Relaxed structures: amorphous SiO2/HfO2 with an oxide layer of 75% Ge and 25% Eu

Each slab has the added oxide between SiO2 below and HfO2 above. Learned potentials melted, quenched and relaxed it. DFT then relaxed only its middle, for up to 12 steps.

A slab (Eu2Ge6Hf24O111Si24), relaxed in r2SCAN:
167
Lattice="10.5 0 0 0 10.5 0 0 0 29" pbc="T T F"
O 7.487 4.775 5.116
O 4.785 4.361 5.225
O 6.222 2.207 5.388
O 9.976 4.324 5.549
O 2.153 3.563 5.585
O 9.567 6.902 5.581
Si 6.265 3.812 5.674
O 1.538 8.068 5.801
O 0.274 1.742 5.875
Si 8.825 5.439 5.879
O 6.051 10.086 5.948
O 8.296 1.01 6.042
O 9.984 9.557 5.97
Si 0.625 3.317 6.119
Si 3.409 4.463 6.108
O 2.889 5.972 6.13
O 4.306 8.141 6.205
Si 10.488 8.053 6.319
Si 6.728 1.001 6.372
Si 9.77 0.587 6.463
Si 2.859 7.511 6.57
Si 5.507 8.925 6.951
O 6.395 3.799 7.295
O 8.242 5.737 7.365
O 6.797 7.999 7.389
O 3.838 4.085 7.642
O 0.604 3.731 7.674
O 6.477 1.127 8
O 0.049 7.833 7.971
O 9.853 0.628 8.069
Si 7.15 6.618 8.182
O 2.609 7.785 8.153
Si 5.287 4.387 8.304
O 4.895 9.647 8.27
O 5.663 5.964 8.37
Si 1.332 8.252 8.971
Si 5.57 0.346 9.142
O 1.259 9.862 9.142
Si 1.18 3.795 9.18
O 2.249 2.546 9.395
Si 10.267 10.407 9.444
O 7.711 7.006 9.609
O 5.055 3.628 9.691
O 2.154 5.026 9.675
O 4.427 1.219 9.926
O 9.377 9.115 9.929
Si 3.745 2.691 10.107
O 10.341 4.067 10.113
O 6.519 10.239 10.311
O 1.522 7.73 10.482
Si 8.712 7.776 10.591
O 10.211 0.959 10.66
O 9.766 6.635 11.011
Si 2.596 4.957 11.276
Si 10.21 5.12 11.379
O 3.346 3.508 11.496
O 3.427 6.308 11.581
Si 2.516 7.672 11.762
O 7.785 8.377 11.785
O 3.498 8.998 11.76
Si 7.074 9.838 11.781
O 1.179 5.036 12.084
Si 9.719 0.862 12.195
O 8.158 0.429 12.272
O 9.083 4.686 12.454
O 9.884 2.289 12.887
O 5.859 9.806 12.871
Si 4.218 9.67 13.033
O 0.191 10.364 13.028
O 1.736 7.582 13.157
O 3.793 0.716 13.368
Si 9.158 3.546 13.584
O 7.729 3.168 14.172
O 4.067 8.751 14.358
O 2.001 2.552 14.476
Ge 3.537 1.809 14.723
O 3.344 5.632 14.695
Ge 0.222 10.162 14.767
O 10.107 3.958 14.852
O 4.75 3.028 14.956
Hf 2.281 7.465 15.05
O 9.187 9.296 15
O 1.599 9.362 15.336
Ge 0.653 2.771 15.56
O 6.302 5.341 15.581
Hf 6.556 3.171 15.706
Eu 5.532 9.77 15.748
O 10.448 1.125 15.764
Ge 4.612 5.657 15.831
O 3.729 0.81 16.175
O 0.887 6.75 16.208
O 6.684 1.238 16.296
O 6.952 8.18 16.297
Ge 8.533 8.875 16.527
O 3.962 7.238 16.588
O 0.961 3.013 17.233
O 6.89 3.657 17.649
O 9.193 7.663 17.591
O 4.755 5.14 17.677
Eu 7.289 6.133 17.693
O 8.565 10.122 17.809
O 9.234 5.104 17.988
O 5.363 10.027 17.973
O 1.724 10.383 18.023
O 2.131 5.24 18.059
Hf 0.329 6.429 18.09
Hf 3.623 0.788 18.211
O 8.945 2.091 18.197
Ge 3.505 6.424 18.24
Hf 7.089 1.301 18.367
Hf 0.352 1.424 18.387
O 2.169 7.616 18.513
O 5.087 2.072 18.68
O 2.426 2.105 19.057
O 4.595 7.277 19.317
O 7.239 7.859 19.352
Hf 8.872 3.746 19.488
Hf 5.581 3.882 19.463
Hf 8.856 8.978 19.545
Hf 1.848 3.938 19.585
Hf 5.555 8.913 19.63
Hf 1.671 9.147 19.6
O 0.028 7.897 19.651
O 0.137 2.734 19.866
O 7.136 5.16 19.897
O 3.625 10.08 19.942
O 7.187 2.614 19.958
O 3.72 4.771 20.05
O 0.261 5.222 20.002
O 0.032 10.447 19.971
O 7.174 10.386 19.996
O 1.915 3.958 21.655
O 5.417 3.955 21.653
O 8.912 3.957 21.652
O 1.919 9.208 21.659
O 5.412 9.206 21.653
O 8.914 9.206 21.656
O 8.914 1.233 21.849
O 1.915 6.486 21.85
O 5.415 6.483 21.847
O 8.915 6.485 21.85
O 1.914 1.236 21.851
O 5.412 1.234 21.852
Hf 0.164 0.123 22.14
Hf 3.663 0.121 22.141
Hf 7.162 0.121 22.138
Hf 0.164 5.373 22.137
Hf 3.664 5.371 22.136
Hf 7.164 5.371 22.136
Hf 1.914 2.709 23.24
Hf 5.414 2.709 23.24
Hf 8.913 2.709 23.237
Hf 1.916 7.957 23.242
Hf 5.415 7.958 23.238
Hf 8.915 7.958 23.241
O 0.161 4.005 23.611
O 3.665 4.004 23.611
O 7.164 4.005 23.614
O 0.163 9.254 23.615
O 3.667 9.253 23.617
O 7.162 9.255 23.612
O 0.163 1.564 23.664
O 3.662 1.562 23.666
O 7.164 1.563 23.662
O 0.165 6.812 23.664
O 3.666 6.81 23.662
O 7.165 6.812 23.662

A slab (Eu2Ge6Hf24O111Si24), relaxed in r2SCAN:
167
Lattice="10.5 0 0 0 10.5 0 0 0 29" pbc="T T F"
O 8.751 1.072 5.137
O 0.899 1.515 5.253
O 9.747 3.645 5.344
O 7.981 8.925 5.414
O 6.188 0.344 5.614
O 9.071 6.394 5.621
O 3.649 1.097 5.668
Si 9.928 2.061 5.724
Si 7.746 10.481 5.854
O 7.373 4.471 5.993
Si 8.949 4.845 6.126
Si 2.13 1.106 6.252
Si 8.864 7.868 6.296
O 10.311 8.581 6.375
Si 5.07 1.144 6.467
O 5.533 2.681 6.633
O 1.906 10.106 6.829
Si 6.373 3.944 7.144
O 9.815 1.931 7.353
O 2.064 2.247 7.385
O 8.029 0.079 7.46
O 5.334 5.141 7.484
Si 0.784 9.171 7.512
O 9.45 4.824 7.683
O 8.181 7.773 7.781
O 4.922 0.519 7.967
O 1.421 7.861 8.197
Si 9.256 0.728 8.292
O 7.304 3.575 8.437
O 10.433 10.126 8.524
O 3.167 4.187 8.634
Si 2.384 2.801 8.849
Si 4.35 5.271 8.753
O 3.718 6.763 8.832
Si 8.527 4.493 8.987
Si 2.702 7.922 9.219
O 3.254 9.44 9.162
Si 4.118 0.303 9.324
Si 8.13 7.463 9.427
O 7.949 5.88 9.52
O 3.226 1.629 9.624
O 8.673 1.191 9.717
O 1.066 3.06 9.677
O 5.169 4.996 10.071
O 9.478 8.027 10.165
O 9.265 3.905 10.281
O 5.16 0.069 10.532
O 6.898 7.87 10.479
O 2.401 7.654 10.793
Si 0.11 3.317 10.928
Si 8.775 1.121 11.358
O 10.231 1.889 11.615
Si 5.008 4.652 11.62
Si 9.823 8.756 11.598
O 5.673 3.214 11.726
O 8.837 10.038 11.714
O 0.83 9.455 11.754
O 0.837 4.314 11.977
Si 6.393 7.507 12.005
Si 2.236 8.642 12.057
Si 4.794 10.175 12.056
O 7.586 1.802 12.165
O 3.471 4.763 12.205
O 3.153 10.036 12.158
O 5.537 6.083 12.283
O 5.258 8.642 12.366
O 9.851 7.773 12.843
Si 2.162 4.054 12.898
O 5.313 0.814 13.034
Si 6.184 2.226 13.006
O 2.34 2.515 13.152
O 7.38 7.428 13.226
O 2.496 7.904 13.434
Eu 1.317 0.715 13.587
O 9.786 1.025 13.974
O 5.417 3.3 14.064
Eu 3.975 6.515 14.163
O 2.097 4.971 14.289
Hf 8.794 7.971 14.535
O 7.159 1.876 14.637
O 7.809 9.616 14.807
Ge 8.472 0.702 15
O 9.886 4.582 15.145
O 7.049 4.884 15.257
O 0.01 8.786 15.331
Ge 6.382 3.263 15.587
Ge 1.034 4.665 15.733
O 1.732 0.474 15.818
O 4.784 7.158 16.012
Ge 8.528 4.927 16.241
O 8.557 6.808 16.191
O 1.486 3.091 16.264
Ge 1.076 9.476 16.469
O 9 0.893 16.639
O 5.146 2.841 16.748
O 1.391 6.016 16.73
O 7.792 3.315 16.988
O 2.34 8.49 17.219
Hf 1.567 1.719 17.647
O 9.436 5.169 17.846
Hf 5.229 7.194 17.857
O 6.92 8.429 17.896
O 0.415 10.335 17.929
O 3.287 0.551 18.013
O 6.738 5.844 18.052
Ge 1.693 7.069 18.176
O 6.641 0.896 18.25
Hf 8.528 1.797 18.284
Hf 8.484 7.115 18.286
O 10.444 7.672 18.342
Hf 4.781 1.851 18.384
O 3.359 6.295 18.376
O 10.482 2.609 18.628
O 2.865 2.995 18.657
O 4.871 8.669 19.249
Hf 10.057 4.364 19.547
Hf 6.777 9.758 19.464
O 5.175 3.408 19.569
Hf 6.757 4.615 19.635
Hf 3.397 4.671 19.596
Hf 3.206 9.768 19.589
O 8.273 3.309 19.706
O 1.79 8.277 19.737
O 8.543 8.584 19.731
Hf 10.451 9.392 19.659
O 1.403 5.399 19.817
O 8.623 0.52 19.92
O 1.504 0.419 20.104
O 4.939 0.549 20.091
O 5.091 5.848 20.098
O 8.528 5.86 20.062
O 3.268 4.606 21.684
O 6.77 4.607 21.682
O 10.276 4.613 21.687
O 3.27 9.858 21.679
O 6.774 9.856 21.68
O 10.269 9.863 21.681
O 3.271 1.884 21.876
O 6.773 1.883 21.875
O 10.272 1.891 21.873
O 3.271 7.133 21.878
O 6.773 7.133 21.876
O 10.273 7.139 21.875
Hf 1.519 0.772 22.162
Hf 5.021 0.77 22.163
Hf 8.523 0.771 22.165
Hf 1.521 6.02 22.17
Hf 5.021 6.019 22.167
Hf 8.524 6.022 22.166
Hf 3.271 3.355 23.267
Hf 6.772 3.355 23.265
Hf 10.273 3.357 23.267
Hf 3.272 8.606 23.264
Hf 6.773 8.606 23.265
Hf 10.273 8.609 23.266
O 1.522 4.65 23.646
O 5.02 4.648 23.64
O 8.519 4.649 23.637
O 1.52 9.901 23.634
O 5.021 9.899 23.636
O 8.52 9.899 23.64
O 1.52 2.207 23.691
O 5.022 2.207 23.69
O 8.524 2.207 23.693
O 1.522 7.46 23.694
O 5.022 7.458 23.69
O 8.523 7.458 23.693

A slab (Eu2Ge6Hf24O111Si24), relaxed in r2SCAN:
167
Lattice="10.5 0 0 0 10.5 0 0 0 30" pbc="T T F"
O 8.5 3.417 5.247
O 6.526 1.433 5.765
Si 7.221 2.867 6.166
O 3.839 0.305 6.335
O 5.876 3.805 6.379
Si 9.366 3.855 6.636
Si 5.399 0.698 6.731
O 9.153 5.465 6.788
O 0.466 3.497 6.856
O 6.089 9.77 6.999
O 1.533 9.385 7.186
Si 2.679 0.043 7.482
O 8.234 2.994 7.518
O 3.312 3.668 7.479
O 7.688 7.738 7.577
O 1.906 1.447 7.714
Si 4.943 3.433 7.69
Si 1.785 3.06 7.781
O 5.182 1.82 7.922
Si 8.811 6.591 7.909
O 10.291 7.312 8.102
Si 6.584 8.789 8.166
Si 1.046 8.331 8.365
O 2.461 7.602 8.808
O 5.242 8.067 8.789
O 3.459 9.999 8.828
O 5.672 4.279 8.869
O 8.081 5.749 9.107
O 7.314 9.8 9.215
O 1.367 3.552 9.278
Si 3.756 8.474 9.36
O 0.505 9.265 9.579
Si 7.007 4.681 9.765
O 7.756 3.292 10.108
Si 0.724 3.284 10.731
O 10.056 2.158 10.804
Si 7.555 9.812 10.817
O 3.831 8.497 10.966
Si 8.453 2.305 11.147
O 0.316 7.243 11.057
Si 0.004 8.825 11.054
O 7.755 0.861 11.194
O 10.479 4.654 11.236
O 6.588 5.356 11.175
O 8.921 9.035 11.21
O 6.347 9.094 11.587
O 2.018 3 11.683
O 2.281 5.622 11.945
Si 0.711 5.947 11.878
O 4.417 4.288 12.04
Si 4.942 8.486 12.175
O 0.757 9.507 12.333
Si 2.875 4.183 12.444
Si 5.581 5.378 12.454
O 8.2 2.91 12.624
O 5.104 6.928 12.589
O 0.33 6.19 13.435
O 4.506 9.411 13.413
O 6.104 4.898 13.885
Si 0.754 9.884 13.904
O 10.42 2.691 13.976
Si 8.894 3.108 14.041
O 2.62 3.881 14.014
O 1.821 0.56 14.253
O 8.414 7.536 14.285
O 9.699 10.165 14.378
O 8.693 4.687 14.516
Ge 9.532 6.208 14.512
Hf 1.662 2.456 14.945
O 1.176 8.663 14.921
O 7.932 2.451 15.209
Ge 8.592 9.056 15.184
O 7.125 10.051 15.199
Eu 4.329 10.346 15.3
Eu 6.666 4.834 15.917
O 3.421 2.008 16.028
O 3.418 8.203 16.031
O 10.198 6.125 16.147
Ge 7.463 1.052 16.159
O 5.768 1.495 16.43
O 5.905 6.79 16.418
Si 1.91 8.728 16.376
O 0.603 2.91 16.534
O 9.13 8.419 16.744
O 1.93 10.162 17.127
Si 4.529 2.389 17.164
Ge 4.743 7.756 17.2
O 8.603 0.502 17.278
O 5.036 3.922 17.288
Si 10.153 7.304 17.33
Ge 10.484 4.262 17.37
O 8.722 4.437 17.444
O 1.199 7.747 17.419
O 5.14 9.487 17.365
O 1.454 5.147 17.826
O 4.15 1.68 18.596
O 4.11 6.908 18.629
O 9.739 6.622 18.733
O 6.846 1.039 19.106
O 10.388 1.074 19.081
O 6.867 6.239 19.103
O 10.287 9.086 19.139
O 6.97 9.031 19.231
Hf 1.464 10.227 19.179
O 6.83 3.773 19.273
O 10.439 3.93 19.28
Hf 5.282 10.255 19.345
Hf 8.607 10.416 19.265
O 3.315 4.164 19.413
Hf 5.191 5.053 19.402
O 3.356 9.419 19.371
Hf 8.451 5.004 19.47
Ge 1.669 4.854 19.583
O 1.649 6.458 20.361
O 1.864 1.258 20.502
Hf 10.391 2.327 20.636
Hf 3.507 2.422 20.605
Hf 6.897 7.605 20.642
Hf 10.273 7.691 20.613
Hf 3.427 7.77 20.555
Hf 6.856 2.318 20.666
O 8.639 1.211 20.847
O 5.068 1.165 20.908
O 5.033 6.431 20.886
O 8.655 6.425 20.951
O 1.544 8.911 21.029
O 5.175 8.947 21.04
O 1.581 3.738 21.098
O 5.158 3.724 21.084
O 8.657 3.684 21.075
O 8.665 8.969 21.085
O 3.385 2.557 22.733
O 6.881 2.561 22.735
O 10.387 2.565 22.731
O 3.386 7.809 22.724
O 6.886 7.813 22.728
O 10.385 7.814 22.732
O 3.385 5.083 22.92
O 6.887 5.088 22.923
O 10.384 5.092 22.929
O 3.387 10.336 22.926
O 6.888 10.34 22.921
O 10.387 10.341 22.918
Hf 1.633 3.973 23.215
Hf 5.136 3.968 23.214
Hf 8.636 3.975 23.216
Hf 1.636 9.223 23.21
Hf 5.138 9.222 23.21
Hf 8.637 9.224 23.211
Hf 3.386 1.306 24.317
Hf 6.887 1.306 24.316
Hf 10.388 1.308 24.313
Hf 3.387 6.556 24.308
Hf 6.887 6.559 24.311
Hf 10.387 6.562 24.317
O 1.635 0.158 24.739
O 5.139 0.159 24.738
O 8.637 0.158 24.739
O 1.632 2.6 24.689
O 5.132 2.601 24.693
O 8.638 2.6 24.686
O 1.638 5.411 24.74
O 5.136 5.41 24.734
O 8.634 5.412 24.745
O 1.638 7.852 24.683
O 5.135 7.851 24.682
O 8.636 7.853 24.684

A slab (Eu2Ge6Hf24O111Si24), relaxed in r2SCAN:
167
Lattice="10.5 0 0 0 10.5 0 0 0 29" pbc="T T F"
O 1.021 2.878 5.226
O 8.848 3.365 5.205
O 9.662 0.844 5.356
O 3.728 3.622 5.391
O 1.872 5.429 5.412
O 8.555 5.945 5.435
O 8.934 8.699 5.353
O 5.6 1.878 5.694
Si 10.038 2.383 5.745
O 6.349 4.383 5.687
Si 2.183 3.877 5.821
Si 7.954 4.515 5.952
O 3.03 7.819 6.04
Si 5.149 3.364 6.139
Si 8.817 10.15 6.088
Si 9.135 7.288 6.154
O 4.617 9.996 6.208
O 7.244 10.468 6.205
O 0.26 7.228 6.332
Si 1.817 6.752 6.368
Si 5.798 0.552 6.584
Si 4.233 8.568 6.875
O 5.679 7.827 7.07
O 10.024 2.492 7.373
O 2.139 3.711 7.442
O 8.223 7.359 7.513
O 8.171 4.303 7.567
O 9.385 9.998 7.589
O 4.959 3.397 7.767
O 2.187 6.271 7.879
O 5.723 0.973 8.166
Si 6.803 7.678 8.239
Si 9.48 3.697 8.315
O 0.044 4.913 8.418
O 3.749 8.803 8.389
O 1.15 9.013 8.386
Si 1.66 4.864 8.474
Si 10.202 9.527 8.87
Si 5.378 2.382 8.981
O 6.269 6.479 9.226
Si 2.476 9.248 9.232
O 7.052 8.921 9.278
O 2.481 0.324 9.547
O 9.198 3.098 9.752
O 9.525 8.335 9.757
O 10.246 0.292 9.905
O 6.4 3.164 10.028
O 2.167 4.452 9.952
O 4.273 2.024 10.076
Si 8.119 8.647 10.514
O 2.504 8.4 10.604
Si 3.179 1.093 10.779
Si 6.123 6.758 10.821
O 5.012 7.873 11.176
Si 9.373 3.27 11.346
O 7.554 7.359 11.324
Si 9.729 0.314 11.448
Si 1.871 3.792 11.435
O 2.181 2.166 11.47
Si 6.495 3.845 11.512
O 8.36 9.907 11.487
O 5.768 5.349 11.583
O 0.268 3.974 11.701
Si 3.693 8.713 11.659
O 3.831 10.364 11.695
O 8.062 4.076 11.852
O 9.319 1.782 11.968
O 0.406 10.225 12.374
O 2.721 4.558 12.542
O 5.816 3.003 12.738
O 3.365 8.024 13.062
Eu 3.865 5.91 13.69
Si 0.591 9.989 13.981
O 9.545 5.622 14.174
O 0.426 8.347 14.161
O 8.153 8.299 14.164
Ge 5.72 3.067 14.502
Ge 9.576 7.348 14.567
O 2.02 10.343 14.564
O 9.928 0.346 14.723
O 5.649 9.924 14.827
O 5.349 4.724 14.937
O 5.538 7.335 14.966
Eu 3.537 8.923 15.107
O 4.515 2.074 15.27
O 7.066 2.243 15.35
Ge 6.842 8.666 15.266
O 9.756 3.311 15.704
O 2.971 6.72 15.74
Hf 8.94 1.53 15.858
Ge 9.362 4.992 15.908
O 9.773 6.862 16.273
O 7.606 10.304 16.292
Hf 5.603 0.802 16.376
O 7.646 5.274 16.366
Hf 5.815 6.057 16.579
O 7.116 7.82 16.822
O 4.119 10.07 16.907
Ge 2.726 6.913 17.501
O 4.619 4.678 17.747
O 9.376 1.172 17.773
O 9.738 5.073 17.847
O 4.447 7.525 17.777
O 1.656 1.714 17.866
O 1.931 8.514 17.873
O 2.05 5.31 17.951
Hf 8.512 6.744 18.006
O 4.165 1.763 18.098
O 6.575 0.972 18.24
O 9.451 8.582 18.166
Hf 2.737 0.058 18.251
Hf 2.867 3.398 18.264
Hf 8.055 10.041 18.364
O 6.691 6.123 18.611
O 6.624 8.911 19.237
Hf 0.022 1.687 19.436
Ge 5.003 8.367 19.514
Hf 5.507 1.857 19.627
O 1.412 3.387 19.628
Hf 5.452 4.998 19.581
Hf 0.297 5.083 19.562
Hf 0.388 8.487 19.583
O 1.247 10.348 19.643
O 6.592 3.399 19.699
O 1.331 6.815 19.834
O 4.084 9.979 19.784
O 9.271 6.709 19.934
O 9.456 3.272 20.03
O 4.004 3.382 19.999
O 9.14 10.477 20.017
O 4.346 6.814 20.103
O 10.455 1.545 21.632
O 10.455 5.04 21.636
O 5.208 8.542 21.65
O 10.455 8.546 21.634
O 5.207 1.548 21.651
O 5.205 5.046 21.651
O 2.679 1.544 21.838
O 7.926 1.541 21.835
O 2.681 5.04 21.841
O 7.926 5.043 21.829
O 2.682 8.545 21.84
O 7.927 8.541 21.826
Hf 3.797 3.292 22.137
Hf 9.044 3.292 22.114
Hf 3.798 6.793 22.134
Hf 9.046 6.792 22.113
Hf 3.796 10.295 22.133
Hf 9.044 10.291 22.113
Hf 1.203 1.542 23.222
Hf 6.462 1.54 23.233
Hf 1.207 5.039 23.224
Hf 6.463 5.042 23.23
Hf 1.207 8.543 23.221
Hf 6.464 8.539 23.228
O 5.168 3.296 23.61
O 7.611 3.293 23.646
O 10.412 3.291 23.588
O 5.167 6.793 23.61
O 7.611 6.792 23.644
O 10.414 6.793 23.588
O 5.167 10.295 23.605
O 7.61 10.286 23.647
O 10.411 10.297 23.587
O 2.355 3.289 23.658
O 2.353 6.792 23.65
O 2.352 10.292 23.654

A slab (Eu2Ge6Hf24O111Si24), relaxed in r2SCAN:
167
Lattice="10.5 0 0 0 10.5 0 0 0 29" pbc="T T F"
O 0.058 4.29 5.091
O 0.013 8.662 5.083
O 9.067 2.102 5.2
O 8.322 10.027 5.162
O 1.52 6.485 5.334
O 8.272 7.332 5.357
O 2.578 8.879 5.423
O 6.614 1.457 5.481
O 2.605 4.09 5.456
O 8.034 4.657 5.553
Si 9.034 8.709 5.733
Si 8.101 0.973 5.836
Si 9.26 3.594 5.76
Si 1.323 4.971 5.831
Si 1.286 8.006 5.811
O 4.821 10.1 5.846
O 4.25 2.17 5.94
O 4.728 7.453 5.977
Si 5.319 1.043 6.336
O 4.949 4.838 6.279
Si 3.943 8.838 6.273
Si 3.852 3.66 6.369
Si 8.076 6.075 6.36
Si 5.199 6.271 6.983
O 6.773 6.34 7.244
O 9.481 3.463 7.377
O 9.29 6.03 7.442
O 1.049 8.034 7.424
O 9.126 8.83 7.357
O 8.233 0.871 7.459
O 1.112 4.947 7.459
O 5.707 0.946 7.927
O 3.523 3.583 7.929
O 3.565 8.89 7.852
Si 10.117 4.784 8.081
O 4.507 6.543 8.431
Si 10.39 8.672 8.36
Si 7.152 0.854 8.678
O 1.491 1.993 8.705
O 0.188 10.225 8.713
Si 2.832 2.84 9.142
Si 4.083 7.991 9.075
O 6.958 2.19 9.639
O 10.153 4.474 9.635
Si 0.775 0.852 9.677
O 7.37 10.106 9.669
O 3.941 1.852 9.776
O 10.088 7.917 9.809
O 5.263 8.723 9.871
O 2.848 8.011 10.089
O 2.407 3.951 10.223
O 10.167 1.803 10.438
Ge 5.454 2.182 10.597
Si 6.199 9.709 10.744
O 1.673 10.415 10.748
Si 9.971 3.382 10.839
O 5.35 3.808 11.272
Si 2.265 8.95 11.266
O 5.559 0.58 11.371
Si 10.149 7.636 11.442
O 8.544 3.78 11.48
Si 2.156 3.756 11.817
O 7.085 6.009 11.938
O 9.631 6.176 11.906
O 1.23 7.796 11.852
O 0.554 3.747 11.997
O 6.749 8.839 11.963
Si 8.41 5.157 12.332
O 2.888 2.478 12.389
Ge 4.697 4.833 12.543
O 2.896 5.066 12.497
O 9.512 8.725 12.473
O 4.74 6.67 12.601
O 3.197 9.184 12.564
Ge 6.377 7.377 12.79
O 0.623 0.042 13.645
Eu 2.736 0.703 13.584
O 8.229 4.669 13.852
Eu 2.778 7.209 13.943
Si 10.265 9.235 13.867
O 5.335 4.316 14.039
O 6.709 7.672 14.429
O 4.678 1.204 14.635
O 0.781 8.096 14.587
O 0.946 3.109 14.865
O 9.154 9.188 15.086
O 8.996 1.318 15.225
O 3.067 5.331 15.195
O 9.323 6.325 15.339
Si 8.3 5.114 15.419
Ge 10.014 2.567 15.804
O 4.22 7.765 15.785
Ge 2.066 4.058 15.853
O 2.545 0.572 16.006
Hf 5.117 4.537 15.977
O 6.874 5.613 16.101
Ge 4.154 1.413 16.232
O 6.488 9.97 16.23
O 8.946 3.879 16.255
Hf 6.278 8.051 16.326
O 3.482 3.122 16.409
Hf 10.072 7.733 16.385
Hf 8.358 10.469 16.547
O 6.003 2.987 16.759
O 1.2 4.732 17.141
O 1.417 7.363 17.119
O 0.351 1.834 17.237
O 8.06 8.371 17.501
O 10.187 9.614 17.454
Hf 1.434 0.009 17.568
O 4.394 5.631 17.618
Hf 3.312 7.477 17.589
O 4.65 1.006 17.872
O 8.284 1.436 17.987
O 9.533 6.467 18.067
O 2.996 9.377 18.177
O 5.289 8.173 18.255
Hf 6.444 2.393 18.593
Hf 0.683 5.593 18.818
Hf 9.955 2.039 19.126
O 10.125 3.908 19.137
Hf 4.775 9.88 19.125
O 1.222 0.604 19.411
Hf 9.022 7.826 19.437
O 4.9 3.332 19.528
Hf 4.029 5.025 19.455
O 6.341 0.547 19.581
O 2.271 4.167 19.571
O 2.723 6.688 19.559
O 7.347 3.862 19.666
O 0.344 7.61 19.863
O 8.625 1.55 20.648
O 3.616 9.954 20.797
O 0.562 2.182 20.959
O 0.354 5.452 21.031
O 8.519 6.475 21.032
O 5.103 5.69 21.148
O 8.691 9.306 21.087
O 6.007 9.064 21.229
Hf 1.896 0.513 21.429
Hf 1.61 3.858 21.394
Hf 6.594 4.171 21.415
Hf 7.036 0.41 21.497
O 5.899 2.249 21.569
Hf 1.502 7.12 21.651
O 1.044 9.089 21.765
O 2.923 2.409 21.921
Hf 7.174 7.593 22.176
Hf 9.594 2.094 22.339
O 2.538 5.315 22.4
O 8.227 3.59 22.461
Hf 9.383 5.402 22.556
Hf 4.382 9.229 22.632
Hf 9.767 9.373 22.798
O 0.415 0.645 22.95
O 7.104 5.665 22.863
O 3.086 7.643 22.858
O 8.416 0.551 23.005
Hf 4.509 2 23.002
O 0.19 3.783 22.982
Hf 4.392 5.902 22.963
O 10.466 7.062 23.042
O 5.7 0.31 23.122
O 3.187 0.292 23.162
O 5.471 7.615 23.396
O 4.84 3.95 23.477
O 8.233 8.351 23.569
